Relaxed structures from a DFT study of an adlayer of NH3 on Cu(111)

They can include metastable forms and reference structures, such as a clean host or a free molecule. Learned potentials proposed many of the starting structures, and made any amorphous part.

A slab (Cu64H3N), relaxed in rev-vdW-DF2 with the first 32 atoms held:
68
Lattice="10.2041 0 0 -5.102 8.837 0 0 0 22.5" pbc="T T F"
Cu 1.276 0.736 6
Cu 3.826 0.736 6
Cu 6.378 0.736 6
Cu 8.929 0.736 6
Cu 0 2.946 6
Cu 2.551 2.946 6
Cu 5.102 2.946 6
Cu 7.653 2.946 6
Cu -1.276 5.155 6
Cu 1.275 5.155 6
Cu 3.826 5.155 6
Cu 6.378 5.155 6
Cu -2.551 7.364 6
Cu 0 7.364 6
Cu 2.551 7.364 6
Cu 5.102 7.364 6
Cu 0 0 8.083
Cu 2.551 0 8.083
Cu 5.102 0 8.083
Cu 7.653 0 8.083
Cu -1.276 2.209 8.083
Cu 1.275 2.209 8.083
Cu 3.826 2.209 8.083
Cu 6.378 2.209 8.083
Cu -2.551 4.418 8.083
Cu 0 4.418 8.083
Cu 2.551 4.418 8.083
Cu 5.102 4.418 8.083
Cu -3.827 6.628 8.083
Cu -1.276 6.628 8.083
Cu 1.276 6.628 8.083
Cu 3.826 6.628 8.083
Cu -0.036 1.491 10.14
Cu 2.518 1.492 10.143
Cu 5.073 1.492 10.141
Cu 7.62 1.492 10.148
Cu -1.31 3.699 10.14
Cu 1.242 3.7 10.149
Cu 6.346 3.698 10.142
Cu -0.032 5.91 10.141
Cu 2.518 5.911 10.149
Cu 5.069 5.91 10.143
Cu 1.244 8.122 10.141
Cu 3.792 8.123 10.14
Cu 3.794 3.701 10.151
Cu -2.586 5.931 10.179
Cu -3.842 8.109 10.18
Cu -1.327 8.11 10.179
Cu 1.227 0.784 12.187
Cu 3.797 0.784 12.183
Cu 6.339 0.759 12.21
Cu 8.888 0.76 12.208
Cu -0.041 2.967 12.214
Cu 2.511 2.973 12.214
Cu 5.064 2.968 12.216
Cu 7.614 2.967 12.211
Cu -1.298 5.156 12.184
Cu 1.24 5.175 12.212
Cu 3.783 5.176 12.214
Cu 6.322 5.157 12.186
Cu -0.013 7.383 12.186
Cu 2.511 7.389 12.214
Cu 5.035 7.382 12.184
Cu -2.589 7.386 12.369
N -2.59 7.388 14.473
H -2.324 6.467 14.835
H -3.518 7.619 14.84
H -1.924 8.077 14.834

A slab (Cu64H6N2), relaxed in rev-vdW-DF2 with the first 32 atoms held:
72
Lattice="10.2041 0 0 -5.102 8.837 0 0 0 22.5" pbc="T T F"
Cu 1.276 0.736 6
Cu 3.826 0.736 6
Cu 6.378 0.736 6
Cu 8.929 0.736 6
Cu 0 2.946 6
Cu 2.551 2.946 6
Cu 5.102 2.946 6
Cu 7.653 2.946 6
Cu -1.276 5.155 6
Cu 1.275 5.155 6
Cu 3.826 5.155 6
Cu 6.378 5.155 6
Cu -2.551 7.364 6
Cu 0 7.364 6
Cu 2.551 7.364 6
Cu 5.102 7.364 6
Cu 0 0 8.083
Cu 2.551 0 8.083
Cu 5.102 0 8.083
Cu 7.653 0 8.083
Cu -1.276 2.209 8.083
Cu 1.275 2.209 8.083
Cu 3.826 2.209 8.083
Cu 6.378 2.209 8.083
Cu -2.551 4.418 8.083
Cu 0 4.418 8.083
Cu 2.551 4.418 8.083
Cu 5.102 4.418 8.083
Cu -3.827 6.628 8.083
Cu -1.276 6.628 8.083
Cu 1.276 6.628 8.083
Cu 3.826 6.628 8.083
Cu 5.071 1.494 10.134
Cu 1.243 3.704 10.135
Cu 3.795 3.706 10.133
Cu -2.585 5.907 10.133
Cu -0.029 5.911 10.142
Cu 5.065 5.907 10.132
Cu -1.307 8.119 10.143
Cu 1.244 8.116 10.142
Cu 3.791 8.118 10.136
Cu -0.017 1.482 10.172
Cu 2.501 1.485 10.176
Cu 7.617 1.514 10.168
Cu -1.329 3.693 10.168
Cu 6.359 3.693 10.174
Cu 2.517 5.911 10.152
Cu -3.862 8.138 10.176
Cu 6.324 0.74 12.189
Cu 8.877 0.735 12.17
Cu 3.812 0.755 12.186
Cu -0.024 2.991 12.17
Cu 2.519 2.995 12.189
Cu 5.033 2.965 12.182
Cu -1.305 5.2 12.189
Cu 1.236 5.182 12.22
Cu 3.786 5.178 12.218
Cu 6.327 5.205 12.181
Cu -2.574 7.367 12.185
Cu -0.035 7.385 12.221
Cu 2.507 7.385 12.22
Cu 5.042 7.367 12.189
Cu 1.242 0.755 12.35
Cu 7.611 2.97 12.345
N 1.306 0.713 14.466
N 7.532 3.019 14.462
H 2.106 0.153 14.776
H 0.452 0.293 14.844
H 1.41 1.661 14.842
H 7.413 2.074 14.839
H -1.815 3.428 14.846
H 6.738 3.59 14.766

A slab (Cu64H6N2), relaxed in rev-vdW-DF2 with the first 32 atoms held:
72
Lattice="10.2041 0 0 -5.102 8.837 0 0 0 22.5" pbc="T T F"
Cu 1.276 0.736 6
Cu 3.826 0.736 6
Cu 6.378 0.736 6
Cu 8.929 0.736 6
Cu 0 2.946 6
Cu 2.551 2.946 6
Cu 5.102 2.946 6
Cu 7.653 2.946 6
Cu -1.276 5.155 6
Cu 1.275 5.155 6
Cu 3.826 5.155 6
Cu 6.378 5.155 6
Cu -2.551 7.364 6
Cu 0 7.364 6
Cu 2.551 7.364 6
Cu 5.102 7.364 6
Cu 0 0 8.083
Cu 2.551 0 8.083
Cu 5.102 0 8.083
Cu 7.653 0 8.083
Cu -1.276 2.209 8.083
Cu 1.275 2.209 8.083
Cu 3.826 2.209 8.083
Cu 6.378 2.209 8.083
Cu -2.551 4.418 8.083
Cu 0 4.418 8.083
Cu 2.551 4.418 8.083
Cu 5.102 4.418 8.083
Cu -3.827 6.628 8.083
Cu -1.276 6.628 8.083
Cu 1.276 6.628 8.083
Cu 3.826 6.628 8.083
Cu 2.516 1.494 10.132
Cu 3.793 3.703 10.131
Cu 6.344 3.704 10.136
Cu -2.589 5.91 10.143
Cu -0.032 5.906 10.135
Cu 2.522 5.909 10.133
Cu -3.861 8.117 10.14
Cu -1.31 8.118 10.141
Cu 3.797 8.117 10.136
Cu -0.034 1.513 10.17
Cu 5.085 1.483 10.177
Cu 7.602 1.483 10.175
Cu -1.289 3.691 10.171
Cu 1.226 3.693 10.174
Cu 5.069 5.91 10.15
Cu 1.242 8.138 10.178
Cu 1.249 0.739 12.19
Cu 8.9 0.737 12.172
Cu 3.76 0.752 12.184
Cu 2.541 2.966 12.18
Cu 5.055 2.996 12.19
Cu 7.598 2.988 12.172
Cu -1.327 5.2 12.191
Cu 1.248 5.203 12.181
Cu 3.787 5.177 12.218
Cu 6.336 5.182 12.217
Cu -2.597 7.385 12.221
Cu -0.058 7.368 12.185
Cu 2.531 7.367 12.191
Cu 5.066 7.384 12.217
Cu 6.334 0.754 12.356
Cu -0.035 2.972 12.351
N 6.243 0.713 14.472
N 0.045 3.017 14.469
H 5.387 0.237 14.773
H 6.233 1.666 14.846
H 0.067 2.065 14.845
H 0.893 3.505 14.773
H 7.047 0.21 14.859
H -0.767 3.509 14.854

A slab (Cu64H6N2), relaxed in rev-vdW-DF2 with the first 32 atoms held:
72
Lattice="10.2041 0 0 -5.102 8.837 0 0 0 22.5" pbc="T T F"
Cu 1.276 0.736 6
Cu 3.826 0.736 6
Cu 6.378 0.736 6
Cu 8.929 0.736 6
Cu 0 2.946 6
Cu 2.551 2.946 6
Cu 5.102 2.946 6
Cu 7.653 2.946 6
Cu -1.276 5.155 6
Cu 1.275 5.155 6
Cu 3.826 5.155 6
Cu 6.378 5.155 6
Cu -2.551 7.364 6
Cu 0 7.364 6
Cu 2.551 7.364 6
Cu 5.102 7.364 6
Cu 0 0 8.083
Cu 2.551 0 8.083
Cu 5.102 0 8.083
Cu 7.653 0 8.083
Cu -1.276 2.209 8.083
Cu 1.275 2.209 8.083
Cu 3.826 2.209 8.083
Cu 6.378 2.209 8.083
Cu -2.551 4.418 8.083
Cu 0 4.418 8.083
Cu 2.551 4.418 8.083
Cu 5.102 4.418 8.083
Cu -3.827 6.628 8.083
Cu -1.276 6.628 8.083
Cu 1.276 6.628 8.083
Cu 3.826 6.628 8.083
Cu 5.071 1.494 10.133
Cu 1.243 3.704 10.135
Cu 3.795 3.706 10.132
Cu -2.585 5.907 10.133
Cu -0.029 5.911 10.142
Cu 5.066 5.907 10.132
Cu -1.307 8.119 10.142
Cu 1.244 8.116 10.142
Cu 3.792 8.118 10.135
Cu -0.017 1.482 10.172
Cu 2.501 1.485 10.176
Cu 7.617 1.514 10.168
Cu -1.329 3.693 10.168
Cu 6.359 3.693 10.174
Cu 2.517 5.911 10.152
Cu -3.862 8.138 10.176
Cu 6.324 0.74 12.189
Cu 8.877 0.735 12.17
Cu 3.812 0.755 12.185
Cu -0.024 2.991 12.17
Cu 2.519 2.996 12.188
Cu 5.033 2.965 12.182
Cu -1.305 5.2 12.189
Cu 1.236 5.183 12.22
Cu 3.786 5.178 12.217
Cu 6.327 5.205 12.181
Cu -2.574 7.367 12.185
Cu -0.035 7.385 12.221
Cu 2.507 7.385 12.22
Cu 5.042 7.367 12.189
Cu 1.242 0.756 12.35
Cu 7.611 2.97 12.345
N 1.306 0.717 14.466
N 7.532 3.019 14.462
H 2.128 0.191 14.777
H 0.469 0.261 14.842
H 1.369 1.667 14.841
H 7.472 2.07 14.842
H -1.842 3.482 14.843
H 6.704 3.541 14.766

A slab (Cu64H6N2), relaxed in rev-vdW-DF2 with the first 32 atoms held:
72
Lattice="10.2041 0 0 -5.102 8.837 0 0 0 22.5" pbc="T T F"
Cu 1.276 0.736 6
Cu 3.826 0.736 6
Cu 6.378 0.736 6
Cu 8.929 0.736 6
Cu 0 2.946 6
Cu 2.551 2.946 6
Cu 5.102 2.946 6
Cu 7.653 2.946 6
Cu -1.276 5.155 6
Cu 1.275 5.155 6
Cu 3.826 5.155 6
Cu 6.378 5.155 6
Cu -2.551 7.364 6
Cu 0 7.364 6
Cu 2.551 7.364 6
Cu 5.102 7.364 6
Cu 0 0 8.083
Cu 2.551 0 8.083
Cu 5.102 0 8.083
Cu 7.653 0 8.083
Cu -1.276 2.209 8.083
Cu 1.275 2.209 8.083
Cu 3.826 2.209 8.083
Cu 6.378 2.209 8.083
Cu -2.551 4.418 8.083
Cu 0 4.418 8.083
Cu 2.551 4.418 8.083
Cu 5.102 4.418 8.083
Cu -3.827 6.628 8.083
Cu -1.276 6.628 8.083
Cu 1.276 6.628 8.083
Cu 3.826 6.628 8.083
Cu 2.518 1.491 10.136
Cu 7.621 1.491 10.136
Cu -2.584 5.911 10.133
Cu -0.034 5.912 10.142
Cu 2.518 5.911 10.133
Cu 5.069 5.912 10.142
Cu -3.861 8.117 10.143
Cu -1.308 8.115 10.142
Cu 1.241 8.117 10.143
Cu 3.794 8.115 10.142
Cu -0.034 1.512 10.178
Cu 5.068 1.512 10.177
Cu -1.291 3.695 10.166
Cu 1.224 3.696 10.166
Cu 3.811 3.695 10.166
Cu 6.326 3.696 10.166
Cu 1.248 0.736 12.192
Cu 3.774 0.736 12.188
Cu 6.35 0.736 12.192
Cu 8.876 0.736 12.188
Cu 2.511 2.96 12.162
Cu 7.613 2.96 12.162
Cu -1.325 5.202 12.185
Cu 1.244 5.201 12.183
Cu 3.777 5.202 12.185
Cu 6.346 5.201 12.183
Cu -2.592 7.385 12.223
Cu -0.041 7.388 12.218
Cu 2.51 7.385 12.223
Cu 5.061 7.388 12.218
Cu -0.039 2.969 12.353
Cu 5.063 2.969 12.353
N -0.044 2.968 14.47
N 5.057 2.966 14.47
H 4.324 2.342 14.818
H -0.79 2.36 14.819
H 0.85 2.616 14.825
H 5.958 2.632 14.825
H -0.19 3.916 14.83
H 4.891 3.909 14.832

A slab (Cu64H9N3), relaxed in rev-vdW-DF2 with the first 32 atoms held:
76
Lattice="10.2041 0 0 -5.102 8.837 0 0 0 22.5" pbc="T T F"
Cu 1.276 0.736 6
Cu 3.826 0.736 6
Cu 6.378 0.736 6
Cu 8.929 0.736 6
Cu 0 2.946 6
Cu 2.551 2.946 6
Cu 5.102 2.946 6
Cu 7.653 2.946 6
Cu -1.276 5.155 6
Cu 1.275 5.155 6
Cu 3.826 5.155 6
Cu 6.378 5.155 6
Cu -2.551 7.364 6
Cu 0 7.364 6
Cu 2.551 7.364 6
Cu 5.102 7.364 6
Cu 0 0 8.083
Cu 2.551 0 8.083
Cu 5.102 0 8.083
Cu 7.653 0 8.083
Cu -1.276 2.209 8.083
Cu 1.275 2.209 8.083
Cu 3.826 2.209 8.083
Cu 6.378 2.209 8.083
Cu -2.551 4.418 8.083
Cu 0 4.418 8.083
Cu 2.551 4.418 8.083
Cu 5.102 4.418 8.083
Cu -3.827 6.628 8.083
Cu -1.276 6.628 8.083
Cu 1.276 6.628 8.083
Cu 3.826 6.628 8.083
Cu 2.517 1.495 10.133
Cu 3.795 3.702 10.126
Cu -0.031 5.907 10.128
Cu 2.52 5.912 10.124
Cu -3.86 8.118 10.131
Cu -1.305 8.12 10.133
Cu 3.791 8.118 10.126
Cu -0.034 1.512 10.168
Cu 5.086 1.48 10.17
Cu 7.601 1.482 10.168
Cu -1.29 3.691 10.166
Cu 1.228 3.694 10.174
Cu 6.343 3.722 10.167
Cu -2.604 5.902 10.168
Cu 5.082 5.903 10.175
Cu 1.242 8.136 10.176
Cu 1.249 0.742 12.19
Cu 8.894 0.741 12.177
Cu 3.762 0.755 12.191
Cu 2.539 2.964 12.182
Cu 5.043 2.974 12.178
Cu 7.611 2.966 12.167
Cu -1.302 5.194 12.176
Cu 1.245 5.206 12.189
Cu 3.757 5.17 12.189
Cu -2.585 7.41 12.189
Cu -0.059 7.367 12.184
Cu 2.531 7.365 12.189
Cu 5.054 7.417 12.183
Cu 6.332 0.751 12.349
Cu -0.032 2.969 12.342
Cu 6.336 5.185 12.343
N 6.242 0.606 14.477
N 0.134 2.968 14.47
N 6.243 5.339 14.469
H 1.038 3.374 14.732
H 5.397 5.859 14.727
H 5.332 0.939 14.811
H 0.094 2.005 14.818
H -3.146 5.85 14.823
H 1.252 8.463 14.755
H 6.984 1.159 14.915
H -0.61 3.519 14.908
H 6.204 4.415 14.908

A slab (Cu64H9N3), relaxed in rev-vdW-DF2 with the first 32 atoms held:
76
Lattice="10.2041 0 0 -5.102 8.837 0 0 0 22.5" pbc="T T F"
Cu 1.276 0.736 6
Cu 3.826 0.736 6
Cu 6.378 0.736 6
Cu 8.929 0.736 6
Cu 0 2.946 6
Cu 2.551 2.946 6
Cu 5.102 2.946 6
Cu 7.653 2.946 6
Cu -1.276 5.155 6
Cu 1.275 5.155 6
Cu 3.826 5.155 6
Cu 6.378 5.155 6
Cu -2.551 7.364 6
Cu 0 7.364 6
Cu 2.551 7.364 6
Cu 5.102 7.364 6
Cu 0 0 8.083
Cu 2.551 0 8.083
Cu 5.102 0 8.083
Cu 7.653 0 8.083
Cu -1.276 2.209 8.083
Cu 1.275 2.209 8.083
Cu 3.826 2.209 8.083
Cu 6.378 2.209 8.083
Cu -2.551 4.418 8.083
Cu 0 4.418 8.083
Cu 2.551 4.418 8.083
Cu 5.102 4.418 8.083
Cu -3.827 6.628 8.083
Cu -1.276 6.628 8.083
Cu 1.276 6.628 8.083
Cu 3.826 6.628 8.083
Cu 5.07 1.493 10.132
Cu 3.793 3.704 10.126
Cu -2.584 5.908 10.126
Cu 5.069 5.908 10.123
Cu -1.311 8.119 10.133
Cu 1.243 8.116 10.133
Cu 3.798 8.12 10.127
Cu -0.015 1.481 10.166
Cu 2.501 1.483 10.168
Cu 7.618 1.513 10.168
Cu -1.327 3.692 10.167
Cu 1.241 3.723 10.168
Cu 6.358 3.693 10.174
Cu -0.015 5.902 10.17
Cu 2.503 5.903 10.175
Cu -3.861 8.136 10.173
Cu 6.322 0.741 12.191
Cu 8.881 0.74 12.176
Cu 3.809 0.757 12.192
Cu -0.038 2.972 12.167
Cu 2.53 2.972 12.177
Cu 5.033 2.962 12.183
Cu -1.329 5.192 12.178
Cu 3.815 5.172 12.187
Cu 6.33 5.206 12.188
Cu -2.574 7.364 12.183
Cu -0.049 7.411 12.193
Cu 2.521 7.413 12.183
Cu 5.044 7.365 12.186
Cu 1.24 0.752 12.342
Cu 7.607 2.966 12.342
Cu 1.241 5.188 12.349
N 1.315 0.608 14.468
N 7.431 2.967 14.467
N 1.329 5.338 14.475
H 2.184 0.135 14.737
H 6.547 2.52 14.729
H 1.319 6.328 14.745
H 0.523 0.054 14.811
H 7.424 3.933 14.811
H 2.196 4.915 14.819
H 1.297 1.534 14.905
H 8.2 2.456 14.911
H 0.528 4.872 14.911

A slab (Cu64H9N3), relaxed in rev-vdW-DF2 with the first 32 atoms held:
76
Lattice="10.2041 0 0 -5.102 8.837 0 0 0 22.5" pbc="T T F"
Cu 1.276 0.736 6
Cu 3.826 0.736 6
Cu 6.378 0.736 6
Cu 8.929 0.736 6
Cu 0 2.946 6
Cu 2.551 2.946 6
Cu 5.102 2.946 6
Cu 7.653 2.946 6
Cu -1.276 5.155 6
Cu 1.275 5.155 6
Cu 3.826 5.155 6
Cu 6.378 5.155 6
Cu -2.551 7.364 6
Cu 0 7.364 6
Cu 2.551 7.364 6
Cu 5.102 7.364 6
Cu 0 0 8.083
Cu 2.551 0 8.083
Cu 5.102 0 8.083
Cu 7.653 0 8.083
Cu -1.276 2.209 8.083
Cu 1.275 2.209 8.083
Cu 3.826 2.209 8.083
Cu 6.378 2.209 8.083
Cu -2.551 4.418 8.083
Cu 0 4.418 8.083
Cu 2.551 4.418 8.083
Cu 5.102 4.418 8.083
Cu -3.827 6.628 8.083
Cu -1.276 6.628 8.083
Cu 1.276 6.628 8.083
Cu 3.826 6.628 8.083
Cu 7.62 1.492 10.126
Cu 1.243 3.703 10.129
Cu 2.517 5.913 10.134
Cu 5.069 5.908 10.128
Cu -1.306 8.116 10.129
Cu 1.247 8.119 10.133
Cu 3.791 8.119 10.143
Cu -0.021 1.481 10.165
Cu 2.499 1.483 10.173
Cu 5.069 1.512 10.17
Cu -1.311 3.721 10.157
Cu 3.812 3.693 10.17
Cu 6.328 3.693 10.171
Cu -2.566 5.899 10.159
Cu -0.048 5.902 10.175
Cu -3.866 8.136 10.166
Cu 3.794 0.74 12.173
Cu 6.354 0.741 12.197
Cu 8.863 0.754 12.188
Cu 7.629 2.948 12.167
Cu -0.034 2.975 12.168
Cu 2.497 2.985 12.175
Cu 1.263 5.179 12.19
Cu 3.778 5.203 12.197
Cu 6.324 5.199 12.169
Cu -2.584 7.392 12.168
Cu -0.024 7.411 12.187
Cu 2.508 7.386 12.226
Cu 5.043 7.37 12.187
Cu 1.23 0.754 12.347
Cu 5.062 2.968 12.344
Cu -1.313 5.181 12.343
N 1.125 0.712 14.477
N 5.078 2.958 14.474
N -1.244 5.235 14.474
H 0.238 0.286 14.767
H 1.17 1.666 14.847
H 4.445 2.236 14.83
H 6.023 2.755 14.812
H 4.779 3.87 14.834
H -1.127 4.287 14.843
H -0.449 5.807 14.775
H 1.898 0.163 14.865
H -2.106 5.638 14.853

A slab (Cu64H9N3), relaxed in rev-vdW-DF2 with the first 32 atoms held:
76
Lattice="10.2041 0 0 -5.102 8.837 0 0 0 22.5" pbc="T T F"
Cu 1.276 0.736 6
Cu 3.826 0.736 6
Cu 6.378 0.736 6
Cu 8.929 0.736 6
Cu 0 2.946 6
Cu 2.551 2.946 6
Cu 5.102 2.946 6
Cu 7.653 2.946 6
Cu -1.276 5.155 6
Cu 1.275 5.155 6
Cu 3.826 5.155 6
Cu 6.378 5.155 6
Cu -2.551 7.364 6
Cu 0 7.364 6
Cu 2.551 7.364 6
Cu 5.102 7.364 6
Cu 0 0 8.083
Cu 2.551 0 8.083
Cu 5.102 0 8.083
Cu 7.653 0 8.083
Cu -1.276 2.209 8.083
Cu 1.275 2.209 8.083
Cu 3.826 2.209 8.083
Cu 6.378 2.209 8.083
Cu -2.551 4.418 8.083
Cu 0 4.418 8.083
Cu 2.551 4.418 8.083
Cu 5.102 4.418 8.083
Cu -3.827 6.628 8.083
Cu -1.276 6.628 8.083
Cu 1.276 6.628 8.083
Cu 3.826 6.628 8.083
Cu 7.621 1.492 10.127
Cu 3.796 3.703 10.129
Cu -0.032 5.909 10.126
Cu 2.52 5.915 10.133
Cu -3.861 8.117 10.13
Cu 1.244 8.119 10.145
Cu 3.791 8.115 10.133
Cu -0.036 1.512 10.167
Cu 2.536 1.481 10.173
Cu 5.055 1.48 10.167
Cu -1.294 3.693 10.169
Cu 1.225 3.694 10.166
Cu 6.345 3.723 10.159
Cu -2.603 5.899 10.158
Cu 5.083 5.902 10.178
Cu -1.305 8.137 10.167
Cu 1.226 0.737 12.174
Cu 8.873 0.74 12.194
Cu 6.362 0.754 12.192
Cu 7.601 2.944 12.169
Cu 2.528 2.988 12.172
Cu 5.056 2.973 12.168
Cu -1.302 5.203 12.166
Cu 1.245 5.202 12.193
Cu 3.759 5.178 12.192
Cu -2.598 7.389 12.168
Cu -0.023 7.368 12.191
Cu 2.514 7.386 12.224
Cu 5.048 7.411 12.194
Cu 3.794 0.754 12.349
Cu -0.036 2.967 12.332
Cu 6.337 5.178 12.345
N 3.857 0.706 14.48
N -0.039 2.996 14.46
N 6.258 5.214 14.477
H 4.664 0.15 14.784
H -0.59 2.212 14.823
H 0.92 2.925 14.814
H -0.439 3.877 14.795
H 5.365 5.618 14.777
H 3.003 0.279 14.851
H 3.951 1.655 14.853
H 6.333 4.263 14.852
H -3.183 5.785 14.851

A slab (Cu64H12N4), relaxed in rev-vdW-DF2 with the first 32 atoms held:
80
Lattice="10.2041 0 0 -5.102 8.837 0 0 0 22.5" pbc="T T F"
Cu 1.276 0.736 6
Cu 3.826 0.736 6
Cu 6.378 0.736 6
Cu 8.929 0.736 6
Cu 0 2.946 6
Cu 2.551 2.946 6
Cu 5.102 2.946 6
Cu 7.653 2.946 6
Cu -1.276 5.155 6
Cu 1.275 5.155 6
Cu 3.826 5.155 6
Cu 6.378 5.155 6
Cu -2.551 7.364 6
Cu 0 7.364 6
Cu 2.551 7.364 6
Cu 5.102 7.364 6
Cu 0 0 8.083
Cu 2.551 0 8.083
Cu 5.102 0 8.083
Cu 7.653 0 8.083
Cu -1.276 2.209 8.083
Cu 1.275 2.209 8.083
Cu 3.826 2.209 8.083
Cu 6.378 2.209 8.083
Cu -2.551 4.418 8.083
Cu 0 4.418 8.083
Cu 2.551 4.418 8.083
Cu 5.102 4.418 8.083
Cu -3.827 6.628 8.083
Cu -1.276 6.628 8.083
Cu 1.276 6.628 8.083
Cu 3.826 6.628 8.083
Cu -1.308 3.701 10.122
Cu 3.794 3.701 10.122
Cu -1.308 8.12 10.122
Cu 3.796 8.12 10.121
Cu -0.017 1.483 10.158
Cu 2.499 1.485 10.158
Cu 5.085 1.482 10.158
Cu 7.601 1.485 10.157
Cu 1.242 3.72 10.171
Cu 6.344 3.719 10.17
Cu -2.601 5.904 10.159
Cu -0.015 5.9 10.157
Cu 2.502 5.904 10.157
Cu 5.088 5.901 10.158
Cu -3.861 8.138 10.171
Cu 1.241 8.138 10.169
Cu 3.78 0.751 12.173
Cu 8.883 0.751 12.172
Cu -0.062 2.973 12.173
Cu 2.532 2.967 12.173
Cu 5.039 2.97 12.172
Cu 7.635 2.965 12.171
Cu -1.313 5.17 12.173
Cu 3.789 5.169 12.173
Cu -2.57 7.388 12.174
Cu -0.063 7.386 12.17
Cu 2.533 7.389 12.169
Cu 5.039 7.385 12.173
Cu 1.232 0.762 12.34
Cu 6.334 0.761 12.34
Cu 1.238 5.18 12.34
Cu 6.34 5.179 12.34
N 1.158 0.776 14.482
N 6.272 0.754 14.481
N 1.302 5.211 14.482
N 6.398 5.159 14.481
H 0.687 1.628 14.806
H 5.892 1.641 14.826
H 1.773 4.369 14.827
H 7.052 4.433 14.791
H 1.83 6.032 14.796
H -3.481 6.063 14.839
H -4.478 8.803 14.811
H 0.562 8.83 14.8
H 7.213 0.62 14.866
H 2.103 0.742 14.877
H 5.467 4.96 14.863
H 0.354 5.251 14.871

A slab (Cu64H12N4), relaxed in rev-vdW-DF2 with the first 32 atoms held:
80
Lattice="10.2041 0 0 -5.102 8.837 0 0 0 22.5" pbc="T T F"
Cu 1.276 0.736 6
Cu 3.826 0.736 6
Cu 6.378 0.736 6
Cu 8.929 0.736 6
Cu 0 2.946 6
Cu 2.551 2.946 6
Cu 5.102 2.946 6
Cu 7.653 2.946 6
Cu -1.276 5.155 6
Cu 1.275 5.155 6
Cu 3.826 5.155 6
Cu 6.378 5.155 6
Cu -2.551 7.364 6
Cu 0 7.364 6
Cu 2.551 7.364 6
Cu 5.102 7.364 6
Cu 0 0 8.083
Cu 2.551 0 8.083
Cu 5.102 0 8.083
Cu 7.653 0 8.083
Cu -1.276 2.209 8.083
Cu 1.275 2.209 8.083
Cu 3.826 2.209 8.083
Cu 6.378 2.209 8.083
Cu -2.551 4.418 8.083
Cu 0 4.418 8.083
Cu 2.551 4.418 8.083
Cu 5.102 4.418 8.083
Cu -3.827 6.628 8.083
Cu -1.276 6.628 8.083
Cu 1.276 6.628 8.083
Cu 3.826 6.628 8.083
Cu 2.518 1.492 10.133
Cu 7.62 1.492 10.132
Cu -0.033 5.91 10.133
Cu 5.069 5.91 10.133
Cu -0.034 1.51 10.158
Cu 5.068 1.511 10.158
Cu -1.293 3.692 10.159
Cu 1.226 3.692 10.159
Cu 3.809 3.692 10.16
Cu 6.328 3.692 10.158
Cu -2.585 5.929 10.159
Cu 2.517 5.929 10.159
Cu -3.844 8.111 10.16
Cu -1.325 8.111 10.158
Cu 1.258 8.111 10.16
Cu 3.776 8.11 10.158
Cu 1.237 0.762 12.173
Cu 3.782 0.762 12.169
Cu 6.338 0.764 12.172
Cu 8.883 0.76 12.168
Cu 2.51 2.966 12.174
Cu 7.612 2.966 12.171
Cu -1.314 5.181 12.173
Cu 1.23 5.179 12.171
Cu 3.787 5.182 12.174
Cu 6.333 5.18 12.17
Cu -0.043 7.384 12.173
Cu 5.059 7.384 12.172
Cu -0.041 2.969 12.348
Cu 5.061 2.97 12.35
Cu -2.593 7.388 12.349
Cu 2.508 7.389 12.35
N -0.051 2.959 14.486
N 5.061 2.975 14.488
N -2.602 7.388 14.487
N 2.492 7.395 14.488
H -0.541 2.125 14.827
H 4.566 2.147 14.834
H 0.91 2.954 14.84
H 6.024 2.961 14.839
H -0.531 3.795 14.836
H 4.589 3.816 14.835
H 1.997 6.566 14.831
H -3.433 6.895 14.828
H -1.764 6.915 14.839
H 3.453 7.382 14.842
H 2.019 8.236 14.834
H -2.616 8.352 14.835

A slab (Cu64H12N4), relaxed in rev-vdW-DF2 with the first 32 atoms held:
80
Lattice="10.2041 0 0 -5.102 8.837 0 0 0 22.5" pbc="T T F"
Cu 1.276 0.736 6
Cu 3.826 0.736 6
Cu 6.378 0.736 6
Cu 8.929 0.736 6
Cu 0 2.946 6
Cu 2.551 2.946 6
Cu 5.102 2.946 6
Cu 7.653 2.946 6
Cu -1.276 5.155 6
Cu 1.275 5.155 6
Cu 3.826 5.155 6
Cu 6.378 5.155 6
Cu -2.551 7.364 6
Cu 0 7.364 6
Cu 2.551 7.364 6
Cu 5.102 7.364 6
Cu 0 0 8.083
Cu 2.551 0 8.083
Cu 5.102 0 8.083
Cu 7.653 0 8.083
Cu -1.276 2.209 8.083
Cu 1.275 2.209 8.083
Cu 3.826 2.209 8.083
Cu 6.378 2.209 8.083
Cu -2.551 4.418 8.083
Cu 0 4.418 8.083
Cu 2.551 4.418 8.083
Cu 5.102 4.418 8.083
Cu -3.827 6.628 8.083
Cu -1.276 6.628 8.083
Cu 1.276 6.628 8.083
Cu 3.826 6.628 8.083
Cu 2.52 1.492 10.122
Cu 7.622 1.492 10.122
Cu -2.583 5.91 10.122
Cu 2.519 5.91 10.122
Cu -0.034 1.51 10.17
Cu 5.068 1.51 10.17
Cu -1.293 3.692 10.158
Cu 1.223 3.694 10.158
Cu 3.809 3.692 10.158
Cu 6.325 3.694 10.158
Cu -0.034 5.928 10.171
Cu 5.068 5.928 10.171
Cu -3.876 8.113 10.158
Cu -1.29 8.11 10.157
Cu 1.226 8.113 10.158
Cu 3.812 8.11 10.157
Cu 1.257 0.761 12.171
Cu 3.763 0.757 12.171
Cu 6.359 0.761 12.171
Cu 8.866 0.757 12.171
Cu 2.505 2.96 12.173
Cu 7.607 2.96 12.173
Cu -1.338 5.18 12.173
Cu 1.257 5.175 12.172
Cu 3.764 5.181 12.173
Cu 6.359 5.175 12.172
Cu -2.588 7.378 12.173
Cu 2.514 7.378 12.173
Cu -0.044 2.971 12.34
Cu 5.058 2.971 12.34
Cu -0.037 7.389 12.34
Cu 5.065 7.389 12.34
N -0.112 2.967 14.481
N 4.988 2.97 14.482
N 0.025 7.396 14.482
N 5.128 7.399 14.482
H -0.703 2.193 14.8
H 4.402 2.191 14.801
H -0.516 3.846 14.822
H 4.576 3.845 14.82
H 0.601 6.612 14.807
H 5.686 6.603 14.809
H -4.636 8.263 14.814
H 0.445 8.269 14.817
H 0.83 2.857 14.871
H 5.93 2.867 14.873
H -0.92 7.305 14.87
H 4.182 7.331 14.871
